Relaxed structures from a DFT study of MoF6 adsorbed on Mo(110) precovered with 23.2 B per nm²

They can include metastable forms and reference structures, such as a clean host or a free molecule. Learned potentials proposed many of the starting structures, and made any amorphous part.

A slab (B26F6Mo65), relaxed in rev-vdW-DF2 with the first 32 atoms held:
97
Lattice="10.9074 0 0 -3.6358 10.2836 0 0 0 27.5" pbc="T T F"
Mo 0 0 6
Mo 2.727 0 6
Mo 5.454 0 6
Mo 8.181 0 6
Mo -0.909 2.571 6
Mo 1.818 2.571 6
Mo 4.545 2.571 6
Mo 7.272 2.571 6
Mo -1.818 5.142 6
Mo 0.909 5.142 6
Mo 3.636 5.142 6
Mo 6.363 5.142 6
Mo -2.727 7.713 6
Mo 0 7.713 6
Mo 2.727 7.713 6
Mo 5.454 7.713 6
Mo 0.909 1.285 8.226
Mo 3.636 1.285 8.226
Mo 6.363 1.285 8.226
Mo 9.089 1.285 8.226
Mo 0 3.856 8.226
Mo 2.727 3.856 8.226
Mo 5.454 3.856 8.226
Mo 8.181 3.856 8.226
Mo -0.909 6.427 8.226
Mo 1.818 6.427 8.226
Mo 4.545 6.427 8.226
Mo 7.272 6.427 8.226
Mo -1.818 8.998 8.226
Mo 0.909 8.998 8.226
Mo 3.636 8.998 8.226
Mo 6.363 8.998 8.226
Mo 4.554 2.592 10.32
Mo 6.346 5.126 10.32
Mo -2.71 7.729 10.32
Mo -0.918 10.261 10.32
Mo 10.891 0.012 10.525
Mo 1.754 2.601 10.472
Mo 7.289 2.559 10.525
Mo -1.768 5.091 10.473
Mo 0.89 5.115 10.533
Mo 3.586 5.177 10.478
Mo 0.05 7.678 10.476
Mo 2.746 7.739 10.531
Mo 5.404 7.764 10.472
Mo 1.882 10.254 10.472
Mo 8.191 0.015 10.602
Mo 9.989 2.557 10.603
Mo 3.634 1.284 12.28
Mo 7.274 6.429 12.282
Mo 5.318 3.953 12.507
Mo -1.68 8.9 12.509
Mo 1.817 6.431 12.677
Mo 1.008 1.183 12.808
Mo 6.262 1.384 12.81
Mo 2.779 3.72 12.827
Mo 8.053 3.917 12.811
Mo -1.056 6.429 12.82
Mo 4.691 6.424 12.824
Mo 6.49 8.937 12.811
Mo 0.857 9.137 12.82
Mo -0.011 3.843 12.914
Mo 3.646 9.013 12.91
Mo 9.089 1.286 12.963
B 2.705 0.117 14.07
B 4.564 2.454 14.063
B 6.479 5.164 14.061
B 8.063 7.695 14.07
B 6.305 3.251 14.33
B 3.128 5.504 14.262
B 0.51 7.353 14.268
B -2.668 9.599 14.336
B 4.378 0.71 14.4
B 2.892 1.861 14.401
B 8.059 5.919 14.405
B 6.48 6.936 14.403
B 10.512 0.279 14.536
B 7.668 2.29 14.536
B 1.417 2.826 14.503
B 1.619 4.697 14.515
B -1.444 4.852 14.512
B 0.239 5.666 14.526
B 3.389 7.197 14.518
B 5.075 8.003 14.509
B 2.012 8.171 14.526
B 2.217 10.025 14.51
B 7.469 0.474 14.573
B -0.199 2.095 14.572
B 9.314 3.083 14.574
B 5.228 9.771 14.573
F 4.635 4.731 16.509
F 4.249 2.291 17.338
F 2.291 4.007 17.422
Mo 4.018 3.968 18.101
F 5.754 3.924 18.732
F 3.781 5.663 18.795
F 3.414 3.202 19.667

A slab (B26F6Mo65), relaxed in rev-vdW-DF2 with the first 32 atoms held:
97
Lattice="10.9074 0 0 -3.6358 10.2836 0 0 0 27.5" pbc="T T F"
Mo 0 0 6
Mo 2.727 0 6
Mo 5.454 0 6
Mo 8.181 0 6
Mo -0.909 2.571 6
Mo 1.818 2.571 6
Mo 4.545 2.571 6
Mo 7.272 2.571 6
Mo -1.818 5.142 6
Mo 0.909 5.142 6
Mo 3.636 5.142 6
Mo 6.363 5.142 6
Mo -2.727 7.713 6
Mo 0 7.713 6
Mo 2.727 7.713 6
Mo 5.454 7.713 6
Mo 0.909 1.285 8.226
Mo 3.636 1.285 8.226
Mo 6.363 1.285 8.226
Mo 9.089 1.285 8.226
Mo 0 3.856 8.226
Mo 2.727 3.856 8.226
Mo 5.454 3.856 8.226
Mo 8.181 3.856 8.226
Mo -0.909 6.427 8.226
Mo 1.818 6.427 8.226
Mo 4.545 6.427 8.226
Mo 7.272 6.427 8.226
Mo -1.818 8.998 8.226
Mo 0.909 8.998 8.226
Mo 3.636 8.998 8.226
Mo 6.363 8.998 8.226
Mo 4.554 2.594 10.319
Mo 6.345 5.126 10.32
Mo -2.71 7.728 10.32
Mo -0.918 10.262 10.32
Mo 10.891 0.012 10.525
Mo 1.753 2.601 10.473
Mo 7.288 2.559 10.525
Mo -1.768 5.091 10.472
Mo 0.89 5.115 10.532
Mo 3.586 5.177 10.477
Mo 0.05 7.678 10.478
Mo 2.745 7.739 10.532
Mo 5.404 7.763 10.473
Mo 1.882 10.253 10.472
Mo 8.191 0.014 10.602
Mo 9.989 2.556 10.602
Mo 3.638 1.289 12.279
Mo 7.269 6.426 12.281
Mo 5.316 3.955 12.508
Mo -1.682 8.901 12.507
Mo 1.819 6.425 12.678
Mo 1.01 1.185 12.815
Mo 6.263 1.387 12.809
Mo 2.778 3.719 12.821
Mo 8.053 3.918 12.811
Mo -1.055 6.43 12.824
Mo 4.691 6.425 12.821
Mo 6.488 8.937 12.809
Mo 0.857 9.135 12.828
Mo -0.011 3.842 12.909
Mo 3.647 9.011 12.912
Mo 9.089 1.285 12.961
B 2.711 0.117 14.059
B 4.567 2.455 14.069
B 6.48 5.16 14.069
B 8.063 7.692 14.062
B 6.304 3.255 14.336
B 3.125 5.503 14.268
B 0.508 7.351 14.264
B -2.673 9.601 14.327
B 4.38 0.71 14.399
B 2.894 1.861 14.4
B 8.062 5.918 14.401
B 6.483 6.935 14.404
B 10.509 0.28 14.534
B 7.667 2.291 14.535
B 1.419 2.83 14.51
B 1.623 4.684 14.527
B -1.44 4.851 14.508
B 0.246 5.659 14.519
B 3.395 7.19 14.527
B 5.078 8.002 14.511
B 2.016 8.16 14.519
B 2.22 10.027 14.502
B 7.47 0.475 14.571
B -0.199 2.097 14.573
B 9.315 3.083 14.573
B 5.229 9.771 14.574
F -1.186 7.926 16.591
F 2.137 0.162 17.193
F 0.861 9.354 17.354
Mo -0.801 8.974 18.089
F -2.478 8.591 18.763
F -0.092 7.491 18.93
F -0.421 10.023 19.557

A slab (B26F6Mo65), relaxed in rev-vdW-DF2 with the first 32 atoms held:
97
Lattice="10.9074 0 0 -3.6358 10.2836 0 0 0 27.5" pbc="T T F"
Mo 0 0 6
Mo 2.727 0 6
Mo 5.454 0 6
Mo 8.181 0 6
Mo -0.909 2.571 6
Mo 1.818 2.571 6
Mo 4.545 2.571 6
Mo 7.272 2.571 6
Mo -1.818 5.142 6
Mo 0.909 5.142 6
Mo 3.636 5.142 6
Mo 6.363 5.142 6
Mo -2.727 7.713 6
Mo 0 7.713 6
Mo 2.727 7.713 6
Mo 5.454 7.713 6
Mo 0.909 1.285 8.226
Mo 3.636 1.285 8.226
Mo 6.363 1.285 8.226
Mo 9.089 1.285 8.226
Mo 0 3.856 8.226
Mo 2.727 3.856 8.226
Mo 5.454 3.856 8.226
Mo 8.181 3.856 8.226
Mo -0.909 6.427 8.226
Mo 1.818 6.427 8.226
Mo 4.545 6.427 8.226
Mo 7.272 6.427 8.226
Mo -1.818 8.998 8.226
Mo 0.909 8.998 8.226
Mo 3.636 8.998 8.226
Mo 6.363 8.998 8.226
Mo 4.554 2.592 10.32
Mo 6.346 5.126 10.32
Mo -2.709 7.729 10.32
Mo -0.919 10.262 10.32
Mo 10.891 0.012 10.525
Mo 1.753 2.6 10.472
Mo 7.289 2.559 10.525
Mo -1.768 5.091 10.472
Mo 0.89 5.115 10.531
Mo 3.586 5.177 10.478
Mo 0.05 7.678 10.476
Mo 2.746 7.739 10.533
Mo 5.404 7.763 10.472
Mo 1.882 10.254 10.473
Mo 8.191 0.014 10.603
Mo 9.988 2.557 10.602
Mo 3.634 1.283 12.282
Mo 7.272 6.429 12.281
Mo 5.318 3.952 12.507
Mo -1.679 8.9 12.509
Mo 1.813 6.427 12.677
Mo 1.009 1.186 12.811
Mo 6.263 1.385 12.81
Mo 2.779 3.72 12.824
Mo 8.054 3.918 12.81
Mo -1.057 6.429 12.82
Mo 4.691 6.424 12.827
Mo 6.492 8.939 12.808
Mo 0.859 9.137 12.819
Mo -0.011 3.842 12.91
Mo 3.645 9.013 12.914
Mo 9.089 1.286 12.963
B 2.704 0.117 14.07
B 4.562 2.455 14.062
B 6.479 5.162 14.064
B 8.063 7.695 14.07
B 6.308 3.256 14.33
B 3.125 5.5 14.262
B 0.509 7.352 14.268
B -2.668 9.6 14.337
B 4.378 0.712 14.405
B 2.892 1.863 14.403
B 8.061 5.919 14.401
B 6.481 6.937 14.401
B 10.512 0.28 14.536
B 7.668 2.291 14.536
B 1.418 2.831 14.509
B 1.616 4.69 14.518
B -1.442 4.852 14.51
B 0.238 5.664 14.526
B 3.382 7.193 14.514
B 5.08 8.006 14.503
B 2.009 8.17 14.525
B 2.216 10.027 14.511
B 7.469 0.475 14.574
B -0.198 2.097 14.573
B 9.315 3.084 14.573
B 5.23 9.773 14.572
F 4.379 4.394 16.504
F 6.482 5.672 17.359
F 4.154 6.839 17.418
Mo 4.833 5.253 18.103
F 5.521 3.66 18.741
F 3.165 4.832 18.775
F 5.296 6.098 19.675

A slab (B26F6Mo65), relaxed in rev-vdW-DF2 with the first 32 atoms held:
97
Lattice="10.9074 0 0 -3.6358 10.2836 0 0 0 27.5" pbc="T T F"
Mo 0 0 6
Mo 2.727 0 6
Mo 5.454 0 6
Mo 8.181 0 6
Mo -0.909 2.571 6
Mo 1.818 2.571 6
Mo 4.545 2.571 6
Mo 7.272 2.571 6
Mo -1.818 5.142 6
Mo 0.909 5.142 6
Mo 3.636 5.142 6
Mo 6.363 5.142 6
Mo -2.727 7.713 6
Mo 0 7.713 6
Mo 2.727 7.713 6
Mo 5.454 7.713 6
Mo 0.909 1.285 8.226
Mo 3.636 1.285 8.226
Mo 6.363 1.285 8.226
Mo 9.089 1.285 8.226
Mo 0 3.856 8.226
Mo 2.727 3.856 8.226
Mo 5.454 3.856 8.226
Mo 8.181 3.856 8.226
Mo -0.909 6.427 8.226
Mo 1.818 6.427 8.226
Mo 4.545 6.427 8.226
Mo 7.272 6.427 8.226
Mo -1.818 8.998 8.226
Mo 0.909 8.998 8.226
Mo 3.636 8.998 8.226
Mo 6.363 8.998 8.226
Mo 4.554 2.592 10.32
Mo 6.346 5.126 10.32
Mo -2.709 7.729 10.319
Mo -0.918 10.262 10.32
Mo 10.891 0.012 10.525
Mo 1.753 2.6 10.472
Mo 7.289 2.559 10.525
Mo -1.768 5.091 10.473
Mo 0.89 5.115 10.531
Mo 3.586 5.177 10.478
Mo 0.05 7.677 10.477
Mo 2.746 7.739 10.532
Mo 5.404 7.763 10.472
Mo 1.882 10.253 10.473
Mo 8.191 0.014 10.602
Mo 9.988 2.557 10.602
Mo 3.635 1.283 12.281
Mo 7.273 6.431 12.28
Mo 5.317 3.952 12.508
Mo -1.679 8.901 12.508
Mo 1.815 6.428 12.678
Mo 1.009 1.186 12.811
Mo 6.263 1.385 12.81
Mo 2.779 3.719 12.824
Mo 8.053 3.919 12.814
Mo -1.056 6.43 12.821
Mo 4.691 6.424 12.828
Mo 6.492 8.939 12.808
Mo 0.858 9.136 12.821
Mo -0.011 3.842 12.909
Mo 3.644 9.013 12.912
Mo 9.089 1.285 12.962
B 2.704 0.117 14.07
B 4.563 2.454 14.062
B 6.478 5.165 14.061
B 8.064 7.695 14.069
B 6.307 3.253 14.329
B 3.125 5.5 14.262
B 0.51 7.352 14.268
B -2.668 9.6 14.336
B 4.377 0.712 14.404
B 2.892 1.862 14.402
B 8.061 5.92 14.4
B 6.481 6.937 14.399
B 10.512 0.28 14.535
B 7.668 2.29 14.535
B 1.418 2.831 14.508
B 1.617 4.69 14.518
B -1.441 4.852 14.51
B 0.239 5.663 14.527
B 3.385 7.192 14.517
B 5.079 8.006 14.502
B 2.01 8.169 14.527
B 2.216 10.027 14.512
B 7.469 0.474 14.575
B -0.198 2.097 14.573
B 9.315 3.083 14.574
B 5.23 9.772 14.571
F 4.235 4.145 16.571
F 6.659 4.84 17.234
F 4.726 6.584 17.369
Mo 5.012 4.899 18.094
F 5.303 3.202 18.764
F 3.35 4.959 18.895
F 5.794 5.646 19.588

A slab (B26F6Mo65), relaxed in rev-vdW-DF2 with the first 32 atoms held:
97
Lattice="10.9074 0 0 -3.6358 10.2836 0 0 0 27.5" pbc="T T F"
Mo 0 0 6
Mo 2.727 0 6
Mo 5.454 0 6
Mo 8.181 0 6
Mo -0.909 2.571 6
Mo 1.818 2.571 6
Mo 4.545 2.571 6
Mo 7.272 2.571 6
Mo -1.818 5.142 6
Mo 0.909 5.142 6
Mo 3.636 5.142 6
Mo 6.363 5.142 6
Mo -2.727 7.713 6
Mo 0 7.713 6
Mo 2.727 7.713 6
Mo 5.454 7.713 6
Mo 0.909 1.285 8.226
Mo 3.636 1.285 8.226
Mo 6.363 1.285 8.226
Mo 9.089 1.285 8.226
Mo 0 3.856 8.226
Mo 2.727 3.856 8.226
Mo 5.454 3.856 8.226
Mo 8.181 3.856 8.226
Mo -0.909 6.427 8.226
Mo 1.818 6.427 8.226
Mo 4.545 6.427 8.226
Mo 7.272 6.427 8.226
Mo -1.818 8.998 8.226
Mo 0.909 8.998 8.226
Mo 3.636 8.998 8.226
Mo 6.363 8.998 8.226
Mo 4.554 2.593 10.32
Mo 6.345 5.125 10.319
Mo -2.71 7.729 10.32
Mo -0.918 10.262 10.32
Mo 10.891 0.012 10.525
Mo 1.754 2.601 10.473
Mo 7.289 2.559 10.525
Mo -1.768 5.091 10.472
Mo 0.89 5.116 10.532
Mo 3.586 5.177 10.477
Mo 0.05 7.678 10.478
Mo 2.745 7.739 10.532
Mo 5.404 7.764 10.473
Mo 1.882 10.254 10.472
Mo 8.191 0.014 10.602
Mo 9.989 2.557 10.602
Mo 3.637 1.288 12.281
Mo 7.27 6.424 12.279
Mo 5.315 3.954 12.508
Mo -1.681 8.902 12.507
Mo 1.82 6.427 12.678
Mo 1.009 1.187 12.809
Mo 6.262 1.385 12.811
Mo 2.778 3.719 12.821
Mo 8.052 3.916 12.808
Mo -1.056 6.431 12.828
Mo 4.692 6.425 12.821
Mo 6.491 8.936 12.815
Mo 0.857 9.135 12.824
Mo -0.009 3.842 12.912
Mo 3.646 9.013 12.909
Mo 9.09 1.286 12.961
B 2.708 0.117 14.062
B 4.567 2.454 14.069
B 6.48 5.159 14.069
B 8.065 7.689 14.06
B 6.304 3.255 14.336
B 3.126 5.503 14.268
B 0.511 7.354 14.263
B -2.671 9.603 14.328
B 4.38 0.71 14.401
B 2.894 1.86 14.404
B 8.062 5.918 14.399
B 6.482 6.935 14.4
B 10.511 0.282 14.535
B 7.667 2.291 14.535
B 1.42 2.828 14.511
B 1.625 4.686 14.527
B -1.442 4.849 14.502
B 0.251 5.663 14.518
B 3.397 7.192 14.527
B 5.077 8.003 14.51
B 2.019 8.165 14.519
B 2.218 10.024 14.508
B 7.47 0.474 14.573
B -0.198 2.097 14.574
B 9.314 3.082 14.571
B 5.228 9.772 14.574
F -0.6 8.746 16.583
F 7.851 8.133 17.208
F -1.186 6.324 17.362
Mo -1.425 8.015 18.091
F -1.669 9.72 18.761
F 0.221 7.894 18.918
F -2.254 7.288 19.57
